Relaxed structures from a DFT study of AlH(CH3)2 adsorbed on Al-terminated θ-CuAl2(001)

They can include metastable forms and reference structures, such as a clean host or a free molecule. Learned potentials proposed many of the starting structures, and made any amorphous part.

A slab (Al65C2Cu24H7), relaxed in rev-vdW-DF2 with the first 48 atoms held:
98
Lattice="12.0884 0 0 0 12.0884 0 0 0 25" pbc="T T F"
Al 3.979 0.957 6
Al 10.023 0.957 6
Al 0.957 2.065 6
Al 7.001 2.065 6
Al 5.088 3.979 6
Al 11.132 3.979 6
Al 2.065 5.088 6
Al 8.11 5.088 6
Al 3.979 7.001 6
Al 10.023 7.001 6
Al 0.957 8.11 6
Al 7.001 8.11 6
Al 5.088 10.023 6
Al 11.132 10.023 6
Al 2.065 11.132 6
Al 8.11 11.132 6
Cu 0 0 7.218
Cu 6.044 0 7.218
Cu 3.022 3.022 7.218
Cu 9.066 3.022 7.218
Cu 0 6.044 7.218
Cu 6.044 6.044 7.218
Cu 3.022 9.066 7.218
Cu 9.066 9.066 7.218
Al 2.065 0.957 8.435
Al 8.11 0.957 8.435
Al 5.088 2.065 8.435
Al 11.132 2.065 8.435
Al 0.957 3.979 8.435
Al 7.001 3.979 8.435
Al 3.979 5.088 8.435
Al 10.023 5.088 8.435
Al 2.065 7.001 8.435
Al 8.11 7.001 8.435
Al 5.088 8.11 8.435
Al 11.132 8.11 8.435
Al 0.957 10.023 8.435
Al 7.001 10.023 8.435
Al 3.979 11.132 8.435
Al 10.023 11.132 8.435
Cu 0 0 9.653
Cu 6.044 0 9.653
Cu 3.022 3.022 9.653
Cu 9.066 3.022 9.653
Cu 0 6.044 9.653
Cu 6.044 6.044 9.653
Cu 3.022 9.066 9.653
Cu 9.066 9.066 9.653
Al 3.977 0.958 10.818
Al 10.004 0.962 10.809
Al 0.941 2.074 10.797
Al 5.107 3.952 10.775
Al 11.132 3.963 10.83
Al 2.088 5.1 10.807
Al 3.974 6.994 10.824
Al 9.993 6.999 10.778
Al 0.949 8.124 10.817
Al 6.99 8.141 10.796
Al 5.098 10.032 10.822
Al 11.136 10.017 10.827
Al 2.081 11.146 10.815
Al 8.124 11.163 10.781
Al 7.02 2.075 10.877
Al 8.094 5.083 10.86
Cu 6.046 0.035 12.139
Cu 3.004 3.021 12.099
Cu 0.036 6.047 12.113
Cu 6.044 6.087 12.119
Cu 3.03 9.069 12.13
Cu 9.076 9.108 12.106
Cu 12.087 12.058 12.11
Cu 9.045 3.054 12.234
Al 9.99 5.295 13.014
Al 9.908 11.267 13.037
Al 2.067 0.942 13.103
Al 11.212 2.036 13.098
Al 5.104 2.16 13.053
Al 0.925 3.936 13.077
Al 3.997 5.06 13.114
Al 2.151 6.937 13.086
Al 8.088 7.086 13.119
Al 11.139 8.116 13.105
Al 5.147 8.197 13.088
Al 0.915 9.961 13.096
Al 7.012 10.049 13.097
Al 3.933 11.184 13.1
Al 6.872 4.089 13.215
Al 8.015 0.979 13.325
Al 8.883 3.101 14.754
H 7.506 4.19 14.838
H 7.078 0.631 15.315
C 7.848 1.398 15.525
H 10.74 4.428 16.016
H 8.632 0.895 16.112
H 7.301 2.104 16.179
C 10.077 3.582 16.251
H 10.714 2.729 16.534
H 9.467 3.861 17.127

A slab (Al65C2Cu24H7), relaxed in rev-vdW-DF2 with the first 48 atoms held:
98
Lattice="12.0884 0 0 0 12.0884 0 0 0 25" pbc="T T F"
Al 3.979 0.957 6
Al 10.023 0.957 6
Al 0.957 2.065 6
Al 7.001 2.065 6
Al 5.088 3.979 6
Al 11.132 3.979 6
Al 2.065 5.088 6
Al 8.11 5.088 6
Al 3.979 7.001 6
Al 10.023 7.001 6
Al 0.957 8.11 6
Al 7.001 8.11 6
Al 5.088 10.023 6
Al 11.132 10.023 6
Al 2.065 11.132 6
Al 8.11 11.132 6
Cu 0 0 7.218
Cu 6.044 0 7.218
Cu 3.022 3.022 7.218
Cu 9.066 3.022 7.218
Cu 0 6.044 7.218
Cu 6.044 6.044 7.218
Cu 3.022 9.066 7.218
Cu 9.066 9.066 7.218
Al 2.065 0.957 8.435
Al 8.11 0.957 8.435
Al 5.088 2.065 8.435
Al 11.132 2.065 8.435
Al 0.957 3.979 8.435
Al 7.001 3.979 8.435
Al 3.979 5.088 8.435
Al 10.023 5.088 8.435
Al 2.065 7.001 8.435
Al 8.11 7.001 8.435
Al 5.088 8.11 8.435
Al 11.132 8.11 8.435
Al 0.957 10.023 8.435
Al 7.001 10.023 8.435
Al 3.979 11.132 8.435
Al 10.023 11.132 8.435
Cu 0 0 9.653
Cu 6.044 0 9.653
Cu 3.022 3.022 9.653
Cu 9.066 3.022 9.653
Cu 0 6.044 9.653
Cu 6.044 6.044 9.653
Cu 3.022 9.066 9.653
Cu 9.066 9.066 9.653
Al 3.959 0.949 10.798
Al 9.989 0.929 10.786
Al 6.976 2.073 10.819
Al 5.089 3.961 10.819
Al 11.148 3.963 10.812
Al 2.094 5.122 10.784
Al 8.116 5.099 10.821
Al 3.977 7.008 10.817
Al 10.011 6.995 10.821
Al 0.949 8.134 10.819
Al 6.981 8.129 10.809
Al 5.082 10.028 10.845
Al 11.15 10.022 10.82
Al 8.103 11.134 10.816
Al 2.073 11.152 10.798
Al 0.968 2.054 10.856
Cu 0.006 0.025 12.128
Cu 2.997 3.016 12.128
Cu 9.038 3.031 12.124
Cu 6.042 6.04 12.12
Cu 12.079 6.073 12.124
Cu 3.027 9.087 12.132
Cu 9.07 9.069 12.12
Cu 6.024 12.083 12.132
Al 11.106 2.108 13.029
Al 0.916 4.006 13.028
Al 8.129 0.919 13.094
Al 5.059 2.062 13.128
Al 6.92 3.92 13.093
Al 3.95 5.117 13.093
Al 9.967 5.144 13.093
Al 2.103 6.981 13.095
Al 8.116 6.995 13.109
Al 5.121 8.135 13.111
Al 11.19 8.19 13.093
Al 6.976 9.99 13.111
Al 0.96 10.051 13.128
Al 9.994 11.161 13.094
Al 3.838 11.272 13.061
Al 1.978 1.044 13.329
H 1.623 1.402 14.995
Al 0.427 2.598 15.406
H 10.713 0.728 15.889
H 2.303 4.399 15.88
C 11.034 1.674 16.349
C 1.356 4.081 16.341
H 10.148 2.323 16.434
H 0.708 4.969 16.423
H 11.38 1.449 17.373
H 1.582 3.74 17.367

A slab (Al65C2Cu24H7), relaxed in rev-vdW-DF2 with the first 48 atoms held:
98
Lattice="12.0884 0 0 0 12.0884 0 0 0 25" pbc="T T F"
Al 3.979 0.957 6
Al 10.023 0.957 6
Al 0.957 2.065 6
Al 7.001 2.065 6
Al 5.088 3.979 6
Al 11.132 3.979 6
Al 2.065 5.088 6
Al 8.11 5.088 6
Al 3.979 7.001 6
Al 10.023 7.001 6
Al 0.957 8.11 6
Al 7.001 8.11 6
Al 5.088 10.023 6
Al 11.132 10.023 6
Al 2.065 11.132 6
Al 8.11 11.132 6
Cu 0 0 7.218
Cu 6.044 0 7.218
Cu 3.022 3.022 7.218
Cu 9.066 3.022 7.218
Cu 0 6.044 7.218
Cu 6.044 6.044 7.218
Cu 3.022 9.066 7.218
Cu 9.066 9.066 7.218
Al 2.065 0.957 8.435
Al 8.11 0.957 8.435
Al 5.088 2.065 8.435
Al 11.132 2.065 8.435
Al 0.957 3.979 8.435
Al 7.001 3.979 8.435
Al 3.979 5.088 8.435
Al 10.023 5.088 8.435
Al 2.065 7.001 8.435
Al 8.11 7.001 8.435
Al 5.088 8.11 8.435
Al 11.132 8.11 8.435
Al 0.957 10.023 8.435
Al 7.001 10.023 8.435
Al 3.979 11.132 8.435
Al 10.023 11.132 8.435
Cu 0 0 9.653
Cu 6.044 0 9.653
Cu 3.022 3.022 9.653
Cu 9.066 3.022 9.653
Cu 0 6.044 9.653
Cu 6.044 6.044 9.653
Cu 3.022 9.066 9.653
Cu 9.066 9.066 9.653
Al 3.946 0.958 10.817
Al 10.02 0.963 10.824
Al 6.987 2.084 10.787
Al 5.085 3.973 10.829
Al 11.158 3.954 10.775
Al 8.131 5.101 10.806
Al 3.953 6.99 10.792
Al 10.018 6.997 10.825
Al 0.939 8.148 10.789
Al 6.991 8.128 10.816
Al 5.089 10.021 10.825
Al 11.138 10.037 10.827
Al 8.125 11.149 10.811
Al 2.076 11.153 10.781
Al 0.975 2.072 10.873
Al 2.052 5.077 10.864
Cu 12.066 0.033 12.136
Cu 9.052 3.021 12.099
Cu 0.001 6.086 12.12
Cu 6.077 6.057 12.11
Cu 3.029 9.102 12.101
Cu 9.073 9.069 12.13
Cu 6.035 12.069 12.11
Cu 2.99 3.046 12.246
Al 8.1 0.953 13.101
Al 5.185 2.078 13.055
Al 11.169 2.179 13.057
Al 6.985 3.964 13.089
Al 10.029 5.07 13.1
Al 3.975 5.258 13.061
Al 8.186 6.945 13.087
Al 2.074 7.062 13.076
Al 5.102 8.13 13.101
Al 11.207 8.211 13.082
Al 6.964 9.977 13.098
Al 0.984 10.068 13.118
Al 3.881 11.233 13.053
Al 9.955 11.187 13.1
Al 1.965 0.919 13.274
Al 0.845 4.109 13.259
Al 2.786 3.069 14.77
H 1.865 1.562 14.886
H 0.464 5.034 15.224
C 1.264 4.325 15.509
H 1.976 4.958 16.069
H 4.721 2.043 16.174
C 4.092 2.944 16.246
H 0.783 3.611 16.198
H 4.764 3.816 16.274
H 3.547 2.898 17.204

A slab (Al65C2Cu24H7), relaxed in rev-vdW-DF2 with the first 48 atoms held:
98
Lattice="12.0884 0 0 0 12.0884 0 0 0 25" pbc="T T F"
Al 3.979 0.957 6
Al 10.023 0.957 6
Al 0.957 2.065 6
Al 7.001 2.065 6
Al 5.088 3.979 6
Al 11.132 3.979 6
Al 2.065 5.088 6
Al 8.11 5.088 6
Al 3.979 7.001 6
Al 10.023 7.001 6
Al 0.957 8.11 6
Al 7.001 8.11 6
Al 5.088 10.023 6
Al 11.132 10.023 6
Al 2.065 11.132 6
Al 8.11 11.132 6
Cu 0 0 7.218
Cu 6.044 0 7.218
Cu 3.022 3.022 7.218
Cu 9.066 3.022 7.218
Cu 0 6.044 7.218
Cu 6.044 6.044 7.218
Cu 3.022 9.066 7.218
Cu 9.066 9.066 7.218
Al 2.065 0.957 8.435
Al 8.11 0.957 8.435
Al 5.088 2.065 8.435
Al 11.132 2.065 8.435
Al 0.957 3.979 8.435
Al 7.001 3.979 8.435
Al 3.979 5.088 8.435
Al 10.023 5.088 8.435
Al 2.065 7.001 8.435
Al 8.11 7.001 8.435
Al 5.088 8.11 8.435
Al 11.132 8.11 8.435
Al 0.957 10.023 8.435
Al 7.001 10.023 8.435
Al 3.979 11.132 8.435
Al 10.023 11.132 8.435
Cu 0 0 9.653
Cu 6.044 0 9.653
Cu 3.022 3.022 9.653
Cu 9.066 3.022 9.653
Cu 0 6.044 9.653
Cu 6.044 6.044 9.653
Cu 3.022 9.066 9.653
Cu 9.066 9.066 9.653
Al 10.011 0.947 10.816
Al 3.966 0.957 10.818
Al 0.941 2.079 10.811
Al 6.973 2.093 10.813
Al 5.075 3.991 10.844
Al 11.136 3.971 10.817
Al 2.074 5.109 10.824
Al 8.11 5.101 10.817
Al 3.958 6.992 10.824
Al 10.007 6.987 10.815
Al 0.945 8.121 10.805
Al 6.987 8.125 10.811
Al 5.095 10.019 10.817
Al 11.144 10.011 10.814
Al 2.079 11.148 10.814
Al 8.12 11.144 10.816
Cu 0 0.007 12.124
Cu 6.041 0.017 12.12
Cu 3.007 3.038 12.121
Cu 9.049 3.025 12.12
Cu 0.002 6.049 12.131
Cu 6.029 6.059 12.121
Cu 3.017 9.065 12.131
Cu 9.059 9.066 12.124
Al 2.1 0.935 13.102
Al 8.142 0.924 13.09
Al 5.1 2.109 13.113
Al 11.13 2.085 13.113
Al 0.892 3.927 13.078
Al 6.958 3.966 13.113
Al 9.987 5.11 13.109
Al 3.86 5.208 13.056
Al 8.131 6.966 13.102
Al 11.138 8.148 13.092
Al 5.139 8.173 13.078
Al 0.918 10.017 13.092
Al 6.981 10.024 13.113
Al 3.956 11.168 13.109
Al 9.998 11.157 13.106
Al 1.887 7.179 13.266
H 1.804 7.264 14.994
Al 3.006 6.067 15.502
H 1.022 4.405 15.949
H 4.655 8.062 15.952
C 1.988 4.642 16.423
C 4.429 7.09 16.421
H 2.567 3.706 16.474
H 5.371 6.519 16.461
H 1.772 4.955 17.459
H 4.121 7.297 17.46

A slab (Al65C2Cu24H7), relaxed in rev-vdW-DF2 with the first 48 atoms held:
98
Lattice="12.0884 0 0 0 12.0884 0 0 0 25" pbc="T T F"
Al 3.979 0.957 6
Al 10.023 0.957 6
Al 0.957 2.065 6
Al 7.001 2.065 6
Al 5.088 3.979 6
Al 11.132 3.979 6
Al 2.065 5.088 6
Al 8.11 5.088 6
Al 3.979 7.001 6
Al 10.023 7.001 6
Al 0.957 8.11 6
Al 7.001 8.11 6
Al 5.088 10.023 6
Al 11.132 10.023 6
Al 2.065 11.132 6
Al 8.11 11.132 6
Cu 0 0 7.218
Cu 6.044 0 7.218
Cu 3.022 3.022 7.218
Cu 9.066 3.022 7.218
Cu 0 6.044 7.218
Cu 6.044 6.044 7.218
Cu 3.022 9.066 7.218
Cu 9.066 9.066 7.218
Al 2.065 0.957 8.435
Al 8.11 0.957 8.435
Al 5.088 2.065 8.435
Al 11.132 2.065 8.435
Al 0.957 3.979 8.435
Al 7.001 3.979 8.435
Al 3.979 5.088 8.435
Al 10.023 5.088 8.435
Al 2.065 7.001 8.435
Al 8.11 7.001 8.435
Al 5.088 8.11 8.435
Al 11.132 8.11 8.435
Al 0.957 10.023 8.435
Al 7.001 10.023 8.435
Al 3.979 11.132 8.435
Al 10.023 11.132 8.435
Cu 0 0 9.653
Cu 6.044 0 9.653
Cu 3.022 3.022 9.653
Cu 9.066 3.022 9.653
Cu 0 6.044 9.653
Cu 6.044 6.044 9.653
Cu 3.022 9.066 9.653
Cu 9.066 9.066 9.653
Al 3.959 0.949 10.798
Al 9.989 0.928 10.785
Al 6.976 2.073 10.819
Al 5.089 3.961 10.819
Al 11.148 3.963 10.813
Al 2.094 5.121 10.785
Al 8.116 5.099 10.821
Al 3.977 7.008 10.816
Al 10.011 6.995 10.821
Al 0.949 8.134 10.819
Al 6.981 8.129 10.809
Al 5.082 10.028 10.845
Al 11.15 10.022 10.82
Al 8.102 11.133 10.817
Al 2.073 11.152 10.798
Al 0.968 2.054 10.857
Cu 0.005 0.026 12.128
Cu 2.997 3.016 12.128
Cu 9.038 3.031 12.124
Cu 6.041 6.04 12.12
Cu 12.079 6.073 12.124
Cu 3.027 9.087 12.132
Cu 9.07 9.069 12.12
Cu 6.023 12.083 12.132
Al 11.106 2.108 13.028
Al 0.916 4.007 13.028
Al 8.129 0.919 13.095
Al 5.06 2.062 13.129
Al 6.92 3.92 13.093
Al 3.949 5.116 13.093
Al 9.966 5.144 13.092
Al 2.103 6.981 13.094
Al 8.115 6.995 13.109
Al 5.121 8.135 13.111
Al 11.191 8.191 13.093
Al 6.976 9.99 13.111
Al 0.961 10.052 13.129
Al 9.994 11.161 13.094
Al 3.838 11.272 13.062
Al 1.978 1.043 13.33
H 1.615 1.401 14.995
Al 0.428 2.604 15.408
H 10.696 0.748 15.883
H 2.32 4.384 15.885
C 11.024 1.692 16.344
C 1.367 4.079 16.344
H 10.143 2.349 16.424
H 0.731 4.976 16.421
H 11.361 1.464 17.37
H 1.585 3.739 17.372
